Relaxed structures from a DFT study of interstitial H in amorphous In-Zn oxide (In:Zn = 2:1)

They can include metastable forms and reference structures, such as a clean host or a free molecule. Learned potentials proposed many of the starting structures, and made any amorphous part.

A periodic cell (HIn48O96Zn24, charge +1), relaxed in HSE06:
169
Lattice="13.0218 0 0 0 13.0218 0 0 0 13.0218" pbc="T T T"
In 0.567 1.575 0.006
O 3.642 4.83 0.181
O 2.686 1.099 0.318
In 0.098 7.607 0.254
O 2.239 7.642 0.42
O 5.07 2.065 0.556
O 11.048 8.158 0.615
O 2.593 10.934 0.575
Zn 12.871 4.658 0.736
Zn 10.226 6.322 0.759
Zn 7.17 8.694 0.93
Zn 3.312 9.214 0.913
In 6.925 2.775 0.991
In 5.757 5.883 0.994
O 6.319 12.306 1.006
O 0.452 12.77 1.016
In 3.211 3.016 1.068
O 10.899 4.327 1.08
O 0.983 3.195 1.205
In 8.267 11.664 1.216
O 10.014 0.1 1.276
O 5.234 9.385 1.288
O 7.591 6.88 1.458
H 10.538 12.308 1.458
O 11.372 10.749 1.558
In 2.592 12.583 1.773
O 0.397 6.274 1.888
O 8.508 9.728 2.009
In 2.446 6.668 2.346
O 6.173 4.26 2.466
In 10.581 9.01 2.464
O 4.516 6.603 2.621
In 12.538 12.014 2.707
O 7.416 1.716 2.765
O 10.43 6.534 2.763
O 2.985 4.019 2.918
O 2.803 8.81 2.864
Zn 9.321 0.813 3.125
In 10.481 4.258 3.117
In 5.966 12.742 3.103
O 3.888 0.137 3.193
In 4.934 8.779 3.295
O 8.102 12.223 3.257
In 8.405 6.813 3.438
O 1.378 11.547 3.403
O 12.445 8.708 3.592
O 0.948 1.361 3.779
In 1.228 3.423 3.831
In 4.658 4.798 3.822
In 12.583 6.589 3.83
O 5.799 10.66 3.889
O 11.195 12.861 3.918
O 10.319 2.344 3.952
O 12.379 4.484 4.037
O 8.637 4.799 3.956
O 6.887 8.111 4.007
In 1.324 9.595 4.079
In 7.298 3.232 4.178
In 7.922 10.17 4.158
O 1.691 6.533 4.279
O 9.603 8.75 4.287
Zn 12.14 1.495 4.409
Zn 2.418 0.054 4.62
O 5.429 3.382 5.256
O 5.892 12.926 5.281
O 4.359 8.756 5.407
O 4.764 6.08 5.465
In 11.278 8.824 5.623
O 8.979 11.344 5.605
Zn 10.884 11.911 5.625
O 8.068 2.036 5.721
Zn 7.785 0.02 5.821
O 1.533 4.092 5.771
O 11.617 6.747 5.776
In 2.836 7.265 5.842
O 12.31 10.593 5.798
In 4.898 10.921 5.845
Zn 4.978 1.516 5.922
O 1.368 8.776 5.945
O 2.823 11.481 5.941
In 6.228 7.764 5.984
O 3.066 1.229 6.075
In 10.112 2.408 6.204
O 12.273 2.445 6.155
In 12.605 4.625 6.464
O 7.929 6.649 6.492
O 6.78 9.789 6.508
O 10.732 0.394 6.803
Zn 9.853 6.425 6.79
Zn 2.111 2.675 6.899
O 10.497 4.446 6.915
In 4.828 4.747 7.044
In 1.093 10.472 7.131
O 9.964 8.834 7.293
Zn 2.848 12.858 7.445
Zn 12.678 1.022 7.45
In 8.508 10.546 7.496
Zn 7.345 2.638 7.562
O 3.124 6.224 7.632
O 5.794 1.499 7.743
O 7.949 12.685 7.744
O 0.887 12.495 7.795
O 4.868 11.215 8.023
O 3.612 3.443 8.053
O 6.583 4.414 8.075
O 5.643 7.566 8.055
O 9.181 2.324 8.179
O 0.343 5.214 8.304
O 1.123 2.213 8.54
In 7.34 6.323 8.503
Zn 5.825 9.499 8.504
O 2.433 9.461 8.617
In 9.772 0.255 8.704
In 9.775 4.158 8.947
O 9.467 6.235 8.886
O 12.716 10.287 8.856
In 6.187 12.683 8.857
In 2.259 4.691 9.088
In 3.633 7.611 9.086
In 10.957 9.205 9.053
O 9.853 11.069 9.097
O 3.557 0.121 9.222
Zn 4.771 2.197 9.182
O 11.751 0.845 9.301
O 7.146 10.646 9.304
O 12.219 7.728 9.819
In 13.02 12.236 9.759
Zn 2.349 1.46 9.947
In 3.593 11.005 9.866
In 0.888 9.008 10.099
In 12.746 2.541 10.176
O 3.946 5.462 10.245
O 4.658 9.082 10.174
O 11.303 4.069 10.332
In 12.719 5.754 10.253
O 1.96 7.247 10.445
O 6.208 1.031 10.485
O 7.348 6.924 10.512
O 8.505 3.702 10.561
O 1.623 11.08 10.641
O 9.068 0.378 10.662
O 1.086 4.103 10.728
Zn 9.404 7.106 10.731
In 8.448 10.594 10.828
O 3.858 2.438 10.881
O 9.885 8.985 10.918
Zn 7.871 1.89 11.007
O 0.881 0.884 11.065
Zn 6.052 8.216 11.295
Zn 7.627 5.215 11.473
Zn 4.655 4.099 11.553
O 4.617 11.801 11.556
O 11.959 11.804 11.655
In 4.662 0.779 12.011
In 3.18 6.473 11.967
O 9.456 5.753 12.139
In 10.448 0.262 12.159
O 11.625 2.02 12.216
In 10.113 3.663 12.206
O 0.088 9.366 12.187
O 7.048 9.672 12.214
O 12.56 5.92 12.316
O 5.045 7.173 12.548
In 11.047 9.964 12.49
In 0.879 11.302 12.545
O 9.389 11.319 12.504
O 6.343 4.388 12.586
O 8.597 2.296 12.877
Zn 5.535 10.838 12.942

A periodic cell (HIn48O96Zn24, charge +1), relaxed in r2SCAN:
169
Lattice="13.0218 0 0 0 13.0218 0 0 0 13.0218" pbc="T T T"
O 3.68 4.773 0.175
O 2.7 1.104 0.302
In 0.005 7.565 0.278
O 2.212 7.679 0.416
O 5.191 1.831 0.555
O 10.92 8.022 0.567
O 2.571 10.992 0.59
H 6.329 0.102 0.675
Zn 12.831 4.64 0.789
Zn 9.892 6.318 0.838
Zn 3.26 9.272 0.926
O 0.39 12.849 0.928
In 6.963 2.797 0.976
In 5.808 5.906 0.999
Zn 7.234 8.706 0.96
O 6.474 12.233 1.041
In 3.3 2.958 1.091
O 10.846 4.353 1.091
O 0.997 3.213 1.26
O 5.222 9.395 1.268
O 10.214 0.104 1.434
In 8.615 11.685 1.426
O 7.716 6.87 1.478
O 11.517 10.456 1.495
O 0.373 6.273 1.922
In 2.418 12.621 1.85
O 8.528 9.714 2.092
O 6.178 4.266 2.439
In 2.419 6.764 2.351
In 12.114 12.183 2.401
In 10.581 8.855 2.489
O 4.508 6.643 2.601
O 7.365 1.677 2.761
O 10.402 6.52 2.828
O 3.076 3.911 2.93
O 2.725 8.89 2.897
In 10.478 4.266 3.139
O 3.857 0.105 3.205
Zn 9.381 0.847 3.153
In 5.953 12.773 3.215
In 4.88 8.814 3.287
O 1.076 11.685 3.329
O 8.088 12.252 3.381
In 8.407 6.806 3.619
O 12.4 8.655 3.669
O 1.005 1.403 3.782
In 1.252 3.471 3.792
In 4.664 4.834 3.812
In 12.623 6.568 3.897
O 5.768 10.684 3.874
O 10.346 2.36 3.982
O 8.617 4.762 3.998
O 6.83 8.114 3.981
O 11.167 12.886 4.033
O 12.38 4.473 4.072
In 1.182 9.783 4.085
In 7.279 3.198 4.192
O 1.743 6.405 4.28
In 7.893 10.135 4.252
Zn 12.213 1.459 4.431
O 9.56 8.681 4.352
Zn 2.326 0.065 4.632
O 5.408 3.372 5.256
O 4.336 8.774 5.418
O 5.883 12.911 5.364
O 4.781 6.101 5.457
O 9.026 11.315 5.646
O 8.06 1.988 5.724
In 11.268 8.794 5.663
Zn 10.929 11.879 5.677
O 1.556 4.084 5.772
O 11.627 6.708 5.838
In 2.809 7.283 5.836
O 12.329 10.559 5.836
In 4.846 10.916 5.838
Zn 7.829 13.002 5.819
Zn 4.957 1.518 5.942
O 1.326 8.76 5.89
O 2.743 11.459 5.89
In 6.199 7.768 5.974
O 3.063 1.175 6.106
In 10.123 2.362 6.204
O 12.295 2.408 6.172
O 7.934 6.624 6.407
O 6.8 9.798 6.443
In 12.605 4.59 6.467
O 10.731 0.36 6.847
Zn 9.86 6.402 6.799
Zn 2.102 2.645 6.86
O 10.479 4.412 6.912
In 4.816 4.732 7.019
In 1.082 10.423 7.161
O 9.924 8.79 7.317
Zn 12.68 0.974 7.454
In 8.492 10.532 7.526
Zn 2.844 12.811 7.466
Zn 7.352 2.6 7.561
O 3.127 6.197 7.616
O 5.775 1.508 7.748
O 0.899 12.467 7.837
O 7.925 12.677 7.761
O 3.615 3.411 8.039
O 4.822 11.161 8.007
O 6.575 4.381 8.077
O 5.652 7.574 8.053
O 9.17 2.284 8.191
O 0.343 5.203 8.304
O 1.117 2.206 8.497
In 7.34 6.307 8.464
Zn 5.806 9.479 8.538
O 2.422 9.401 8.624
In 9.758 0.235 8.751
In 6.127 12.677 8.843
In 9.76 4.135 8.94
O 9.45 6.225 8.872
O 12.699 10.254 8.875
In 2.254 4.653 9.071
In 3.634 7.552 9.112
In 10.925 9.18 9.076
O 9.843 11.062 9.117
Zn 4.842 2.293 9.198
O 3.577 0.073 9.262
O 11.744 0.833 9.303
O 7.104 10.646 9.323
In 12.999 12.211 9.8
Zn 2.347 1.466 9.855
O 12.167 7.694 9.857
In 3.565 10.949 9.889
In 0.863 8.962 10.125
In 12.726 2.524 10.152
O 3.955 5.47 10.236
O 4.646 9.044 10.208
O 11.296 4.077 10.321
In 12.741 5.733 10.262
O 1.917 7.17 10.439
O 6.178 1.045 10.478
O 7.32 6.885 10.494
O 8.49 3.639 10.557
O 9.049 0.28 10.737
O 1.108 4.038 10.726
Zn 9.382 7.097 10.736
O 1.611 11.028 10.677
O 3.825 2.491 10.844
O 9.807 8.979 10.912
In 8.433 10.69 10.853
O 0.917 0.876 11.026
Zn 7.87 1.828 11.016
Zn 6.065 8.177 11.303
Zn 7.602 5.164 11.407
Zn 4.675 4.126 11.528
O 4.663 11.763 11.555
O 11.924 11.774 11.664
In 4.505 0.77 11.893
In 3.135 6.439 12.002
O 9.405 5.72 12.112
O 11.635 2.038 12.19
In 10.13 3.661 12.202
O 0.052 9.304 12.176
O 7.063 9.622 12.221
In 10.432 0.267 12.319
O 12.662 5.839 12.318
O 5.037 7.138 12.544
In 11.001 9.886 12.485
O 6.35 4.361 12.582
In 0.814 11.252 12.584
O 9.385 11.299 12.571
O 8.632 2.227 12.878
Zn 5.545 10.742 12.886
In 0.601 1.657 12.963

A periodic cell (HIn48O96Zn24, charge +1), relaxed in HSE06:
169
Lattice="13.0218 0 0 0 13.0218 0 0 0 13.0218" pbc="T T T"
O 3.644 4.784 0.181
O 2.687 1.095 0.322
In 0.064 7.583 0.264
O 2.223 7.683 0.432
O 5.15 1.873 0.543
H 6.409 0.086 0.649
O 10.999 8.035 0.565
O 2.553 10.986 0.597
Zn 12.879 4.653 0.782
Zn 10.146 6.261 0.772
Zn 3.268 9.28 0.948
O 0.379 12.829 0.918
In 6.906 2.824 1.004
In 5.728 5.902 0.992
Zn 7.186 8.716 0.955
O 6.514 12.226 1.029
In 3.269 2.964 1.091
O 10.899 4.321 1.093
O 1.013 3.202 1.224
O 5.213 9.429 1.299
O 10.215 0.097 1.391
In 8.66 11.651 1.398
O 7.563 6.884 1.467
O 11.434 10.472 1.504
In 2.415 12.605 1.848
O 0.387 6.295 1.928
O 8.527 9.693 2.069
In 2.415 6.799 2.374
In 12.118 12.163 2.392
O 6.151 4.277 2.453
In 10.59 8.829 2.481
O 4.481 6.635 2.622
O 7.313 1.678 2.778
O 10.365 6.52 2.773
O 2.743 8.899 2.918
O 3.075 3.863 2.959
Zn 9.389 0.843 3.119
In 10.481 4.266 3.138
O 3.875 0.047 3.185
In 5.982 12.76 3.213
In 4.904 8.815 3.307
O 1.06 11.657 3.302
O 8.115 12.241 3.332
In 8.352 6.785 3.468
O 12.409 8.634 3.66
O 1.006 1.404 3.794
In 1.254 3.458 3.824
In 4.646 4.824 3.825
O 8.603 4.768 3.948
In 12.655 6.563 3.917
O 5.814 10.674 3.905
O 10.328 2.364 3.974
O 12.384 4.479 4.046
O 6.849 8.108 4.012
O 11.173 12.879 4.008
In 1.175 9.774 4.071
In 7.278 3.202 4.194
In 7.923 10.132 4.212
O 1.756 6.423 4.298
O 9.57 8.69 4.323
Zn 12.203 1.452 4.426
Zn 2.382 0.079 4.629
O 5.423 3.386 5.266
O 4.368 8.77 5.421
O 5.89 12.916 5.35
O 4.774 6.093 5.463
O 8.986 11.308 5.642
O 8.062 2.007 5.729
In 11.237 8.781 5.652
Zn 10.906 11.876 5.66
O 1.517 4.08 5.785
O 11.61 6.706 5.819
In 2.83 7.309 5.837
O 12.298 10.534 5.842
Zn 7.815 13.014 5.848
O 1.362 8.793 5.875
In 4.867 10.917 5.851
O 2.778 11.472 5.888
Zn 4.975 1.526 5.951
In 6.223 7.758 5.996
O 3.078 1.196 6.112
In 10.117 2.354 6.208
O 12.272 2.402 6.164
In 12.592 4.575 6.488
O 7.914 6.609 6.479
O 6.774 9.779 6.53
O 10.715 0.352 6.847
Zn 9.838 6.368 6.794
Zn 2.106 2.653 6.878
O 10.485 4.398 6.924
In 4.815 4.755 7.034
In 1.071 10.427 7.149
O 9.929 8.814 7.324
Zn 12.668 0.972 7.457
In 8.495 10.537 7.533
Zn 2.848 12.812 7.459
Zn 7.35 2.619 7.569
O 3.119 6.231 7.616
O 5.789 1.497 7.763
O 0.896 12.454 7.818
O 7.941 12.675 7.78
O 3.601 3.446 8.043
O 4.829 11.205 8.017
O 6.551 4.384 8.095
O 5.642 7.553 8.066
O 9.175 2.29 8.189
O 0.335 5.215 8.305
O 1.093 2.198 8.496
In 7.325 6.293 8.5
Zn 5.814 9.493 8.508
O 2.415 9.424 8.614
In 9.764 0.237 8.763
O 9.44 6.195 8.886
O 12.697 10.259 8.874
In 6.156 12.677 8.864
In 9.761 4.122 8.957
In 2.247 4.693 9.069
In 3.628 7.582 9.105
In 10.936 9.181 9.072
O 9.831 11.051 9.134
Zn 4.805 2.265 9.179
O 3.554 0.091 9.263
O 11.755 0.819 9.302
O 7.108 10.655 9.338
O 12.189 7.697 9.838
In 13.012 12.21 9.781
Zn 2.326 1.475 9.864
In 3.573 10.969 9.878
In 0.867 8.976 10.109
In 12.724 2.521 10.155
O 3.926 5.48 10.243
O 4.648 9.067 10.178
O 11.297 4.062 10.328
In 12.718 5.729 10.259
O 1.942 7.219 10.45
O 6.186 1.015 10.501
O 7.323 6.87 10.518
O 8.497 3.641 10.572
O 9.112 0.363 10.747
O 1.092 4.055 10.699
Zn 9.378 7.069 10.737
O 1.618 11.044 10.655
O 3.826 2.477 10.84
O 9.839 8.949 10.914
In 8.434 10.598 10.851
O 0.899 0.885 11.035
Zn 7.866 1.834 11.054
Zn 6.039 8.163 11.29
Zn 4.639 4.127 11.532
Zn 7.618 5.154 11.461
O 4.621 11.778 11.575
O 11.948 11.76 11.651
In 4.507 0.779 11.901
In 3.126 6.453 11.998
O 9.434 5.697 12.128
O 11.633 2.027 12.196
In 10.118 3.623 12.215
O 0.073 9.321 12.171
O 7.04 9.613 12.209
In 10.482 0.228 12.291
O 12.664 5.867 12.318
In 11.027 9.884 12.479
O 9.394 11.277 12.527
O 6.307 4.382 12.589
O 4.993 7.168 12.551
In 0.841 11.265 12.554
O 8.573 2.299 12.924
Zn 5.553 10.762 12.881
In 0.594 1.636 12.972

A periodic cell (HIn48O96Zn24, charge +1), relaxed in r2SCAN:
169
Lattice="13.0218 0 0 0 13.0218 0 0 0 13.0218" pbc="T T T"
O 3.656 4.836 0.154
O 2.685 1.105 0.306
In 13.013 7.57 0.273
O 2.206 7.683 0.411
O 5.089 2.011 0.627
O 10.882 8.04 0.56
O 2.515 10.959 0.629
In 6.912 2.852 0.805
Zn 12.791 4.641 0.76
Zn 9.897 6.317 0.825
Zn 3.283 9.268 0.936
O 0.362 12.843 0.907
In 3.188 3.028 1.034
In 5.859 5.97 0.992
Zn 7.277 8.796 0.987
O 10.803 4.303 1.101
O 6.418 12.288 1.079
O 0.966 3.221 1.186
O 5.237 9.385 1.294
O 11.676 10.405 1.446
In 8.444 11.854 1.419
O 10.225 0.077 1.467
O 7.764 6.931 1.477
In 2.364 12.636 1.826
O 0.368 6.26 1.897
H 8.929 2.439 1.967
O 8.546 9.864 2.147
In 2.437 6.682 2.307
In 12.116 12.15 2.385
O 8.129 2.193 2.465
O 6.249 4.255 2.452
In 10.603 8.905 2.469
O 4.54 6.62 2.583
O 10.469 6.515 2.802
O 3.023 4.061 2.864
O 2.737 8.835 2.897
In 5.787 12.533 3.105
O 3.784 0.054 3.209
In 10.556 4.292 3.175
Zn 9.584 0.733 3.32
In 4.881 8.737 3.287
O 1.067 11.694 3.351
O 7.984 12.549 3.444
In 8.477 6.83 3.619
O 12.411 8.676 3.665
O 1.07 1.451 3.764
In 4.689 4.81 3.784
In 1.311 3.516 3.874
In 12.645 6.594 3.879
O 5.786 10.58 3.897
O 10.492 2.37 4.016
O 6.849 8.067 3.981
O 12.441 4.499 4.115
O 8.738 4.833 4.1
In 1.217 9.773 4.066
O 11.266 12.873 4.063
In 7.368 3.322 4.174
O 1.753 6.384 4.253
O 9.591 8.65 4.325
In 7.896 10.076 4.266
Zn 12.307 1.478 4.452
Zn 2.314 0.04 4.637
O 5.448 3.333 5.185
O 5.812 12.857 5.289
O 4.793 6.064 5.443
O 4.342 8.737 5.425
O 8.078 1.998 5.619
O 9.068 11.282 5.559
In 11.297 8.786 5.658
Zn 10.966 11.857 5.701
Zn 7.786 12.978 5.652
O 1.623 4.111 5.84
O 11.648 6.705 5.833
In 2.806 7.25 5.821
Zn 4.961 1.483 5.89
O 1.337 8.742 5.874
O 12.351 10.546 5.852
In 4.842 10.876 5.859
O 2.745 11.436 5.895
In 6.205 7.745 5.976
O 3.06 1.173 6.094
In 10.16 2.367 6.192
O 12.356 2.421 6.206
O 7.954 6.642 6.417
O 6.831 9.786 6.408
In 12.632 4.61 6.48
O 10.755 0.369 6.813
Zn 9.876 6.409 6.797
Zn 2.129 2.632 6.905
O 10.502 4.412 6.904
In 4.815 4.709 7.016
In 1.102 10.41 7.156
O 9.935 8.792 7.292
Zn 12.711 0.971 7.459
Zn 7.348 2.59 7.485
In 8.51 10.544 7.476
Zn 2.847 12.811 7.46
O 3.145 6.189 7.61
O 7.933 12.678 7.636
O 5.778 1.503 7.708
O 0.907 12.461 7.831
O 6.613 4.389 8.01
O 4.841 11.136 8.007
O 9.158 2.278 8.145
O 3.649 3.399 8.078
O 5.662 7.591 8.053
O 0.361 5.2 8.318
O 1.168 2.195 8.541
In 7.351 6.316 8.457
O 2.432 9.406 8.621
Zn 5.834 9.479 8.575
In 9.761 0.23 8.697
In 6.158 12.67 8.782
In 9.755 4.133 8.909
O 9.461 6.226 8.868
O 12.706 10.256 8.864
In 2.269 4.652 9.088
In 3.639 7.572 9.087
In 10.926 9.192 9.057
O 9.856 11.078 9.061
O 3.6 0.067 9.233
Zn 4.842 2.213 9.217
O 11.743 0.834 9.28
O 7.134 10.679 9.303
O 12.161 7.689 9.816
In 13.002 12.208 9.795
Zn 2.389 1.433 9.923
In 3.582 10.97 9.924
In 12.741 2.524 10.131
In 0.861 8.959 10.106
O 3.967 5.484 10.227
O 4.649 9.053 10.212
O 11.293 4.063 10.291
In 12.735 5.736 10.261
O 1.918 7.171 10.421
O 6.195 1.019 10.455
O 8.469 3.647 10.508
O 7.332 6.929 10.478
O 9.048 0.224 10.696
O 1.101 4.052 10.744
Zn 9.394 7.122 10.727
O 1.611 11.026 10.684
Zn 7.898 1.809 10.933
O 3.871 2.438 10.901
O 9.799 9.015 10.887
In 8.45 10.772 10.851
O 0.901 0.866 11.013
Zn 7.609 5.192 11.346
Zn 6.094 8.24 11.32
Zn 4.632 4.131 11.522
O 4.645 11.765 11.612
O 11.91 11.765 11.647
In 4.628 0.753 12.035
In 3.171 6.503 11.977
O 9.402 5.719 12.094
O 0.024 9.275 12.129
O 11.609 2.022 12.17
In 10.137 3.67 12.159
O 7.089 9.672 12.231
In 10.424 0.249 12.32
O 12.554 5.856 12.312
O 6.337 4.448 12.541
O 5.064 7.184 12.543
In 10.976 9.896 12.473
In 0.784 11.206 12.591
O 9.374 11.322 12.62
O 8.634 2.227 12.792
In 0.578 1.637 12.937
Zn 5.621 10.843 12.986

A periodic cell (HIn48O96Zn24, charge +1), relaxed in HSE06:
169
Lattice="13.0218 0 0 0 13.0218 0 0 0 13.0218" pbc="T T T"
O 3.624 4.837 0.161
O 2.678 1.098 0.322
In 0.046 7.595 0.255
O 2.216 7.697 0.422
O 5.071 2.03 0.584
O 10.955 8.055 0.556
O 2.501 10.955 0.626
Zn 12.852 4.658 0.749
In 6.858 2.907 0.829
Zn 10.163 6.255 0.753
Zn 3.3 9.282 0.946
O 0.359 12.829 0.901
In 3.18 3.02 1.043
In 5.788 5.988 0.986
Zn 7.244 8.816 0.987
O 0.987 3.212 1.148
O 10.87 4.282 1.091
O 6.453 12.264 1.107
O 5.233 9.415 1.33
O 10.218 0.074 1.437
In 8.471 11.835 1.419
O 7.629 6.959 1.472
O 11.625 10.418 1.462
In 2.37 12.618 1.819
H 8.832 2.358 1.904
O 0.385 6.291 1.897
O 8.553 9.852 2.145
In 2.424 6.756 2.336
In 12.127 12.142 2.381
O 8.063 2.179 2.469
O 6.228 4.276 2.461
In 10.618 8.885 2.462
O 4.504 6.615 2.602
O 10.463 6.506 2.749
O 3.048 3.952 2.913
O 2.752 8.86 2.917
In 5.813 12.495 3.114
In 10.557 4.282 3.158
O 3.803 13.018 3.187
Zn 9.589 0.737 3.298
In 4.903 8.734 3.308
O 1.061 11.674 3.332
O 8.01 12.531 3.446
In 8.446 6.821 3.474
O 12.416 8.654 3.665
O 1.061 1.451 3.781
In 4.674 4.8 3.795
In 1.312 3.501 3.901
In 12.656 6.581 3.886
O 5.824 10.562 3.934
O 10.474 2.377 4.013
O 8.732 4.852 4.043
O 6.864 8.053 4.015
O 11.269 12.867 4.044
O 12.443 4.495 4.082
In 1.204 9.77 4.061
In 7.378 3.336 4.171
O 1.759 6.398 4.266
O 9.595 8.617 4.294
In 7.92 10.047 4.258
Zn 12.291 1.478 4.453
Zn 2.356 0.05 4.629
O 5.476 3.346 5.188
O 5.816 12.855 5.277
O 4.78 6.053 5.449
O 4.368 8.729 5.431
O 8.083 2.015 5.617
In 11.267 8.765 5.649
O 9.059 11.24 5.564
Zn 7.787 12.973 5.648
Zn 10.958 11.853 5.688
O 11.634 6.694 5.816
In 2.821 7.27 5.823
Zn 4.978 1.49 5.885
O 1.579 4.109 5.851
O 1.372 8.772 5.863
O 12.326 10.512 5.857
In 4.854 10.873 5.873
O 2.772 11.445 5.9
In 6.223 7.731 6
O 3.073 1.191 6.094
In 10.151 2.358 6.198
O 12.327 2.421 6.205
In 12.614 4.601 6.494
O 7.928 6.62 6.49
O 6.819 9.766 6.476
O 10.743 0.36 6.814
Zn 9.85 6.375 6.796
Zn 2.131 2.64 6.915
O 10.499 4.399 6.919
In 4.814 4.731 7.031
In 1.096 10.414 7.148
O 9.946 8.803 7.304
Zn 12.698 0.974 7.465
Zn 7.346 2.604 7.481
In 8.517 10.544 7.487
Zn 2.846 12.815 7.451
O 3.139 6.225 7.614
O 7.952 12.673 7.635
O 5.788 1.493 7.709
O 0.9 12.45 7.814
O 6.582 4.387 8.038
O 4.855 11.175 8.013
O 9.159 2.28 8.145
O 3.63 3.433 8.076
O 5.655 7.576 8.069
O 0.351 5.218 8.315
O 1.14 2.188 8.533
In 7.332 6.299 8.497
Zn 5.846 9.495 8.545
O 2.425 9.428 8.614
In 9.764 0.23 8.707
In 6.192 12.675 8.783
In 9.753 4.119 8.926
O 9.447 6.197 8.887
O 12.705 10.261 8.866
In 2.258 4.693 9.081
In 3.635 7.602 9.087
In 10.937 9.194 9.058
O 9.847 11.07 9.078
O 3.575 0.079 9.234
Zn 4.823 2.202 9.191
O 11.749 0.823 9.284
O 7.144 10.692 9.317
O 12.181 7.695 9.807
In 13.013 12.21 9.778
Zn 2.368 1.446 9.917
In 3.593 10.992 9.916
In 12.739 2.521 10.133
In 0.866 8.975 10.094
O 3.936 5.495 10.235
O 4.655 9.082 10.183
O 11.294 4.047 10.298
In 12.709 5.733 10.255
O 1.944 7.223 10.434
O 6.201 1.003 10.454
O 8.477 3.644 10.523
O 7.331 6.915 10.504
O 9.093 0.277 10.709
O 1.083 4.071 10.713
Zn 9.385 7.107 10.729
O 1.62 11.045 10.662
O 3.869 2.436 10.88
O 9.826 8.999 10.892
In 8.453 10.709 10.856
O 0.887 0.879 11.019
Zn 7.896 1.808 10.972
Zn 6.068 8.234 11.314
Zn 7.632 5.181 11.395
Zn 4.597 4.136 11.525
O 4.616 11.785 11.627
O 11.931 11.757 11.638
In 4.617 0.769 12.007
In 3.154 6.504 11.981
O 9.437 5.7 12.103
O 0.043 9.299 12.125
O 11.603 2.004 12.178
In 10.131 3.635 12.167
O 7.071 9.672 12.222
In 10.462 0.211 12.301
O 12.566 5.888 12.312
O 6.298 4.484 12.547
In 11 9.9 12.474
O 5.011 7.221 12.551
In 0.809 11.224 12.56
O 9.382 11.303 12.597
O 8.582 2.306 12.841
In 0.576 1.621 12.944
Zn 5.632 10.871 12.982
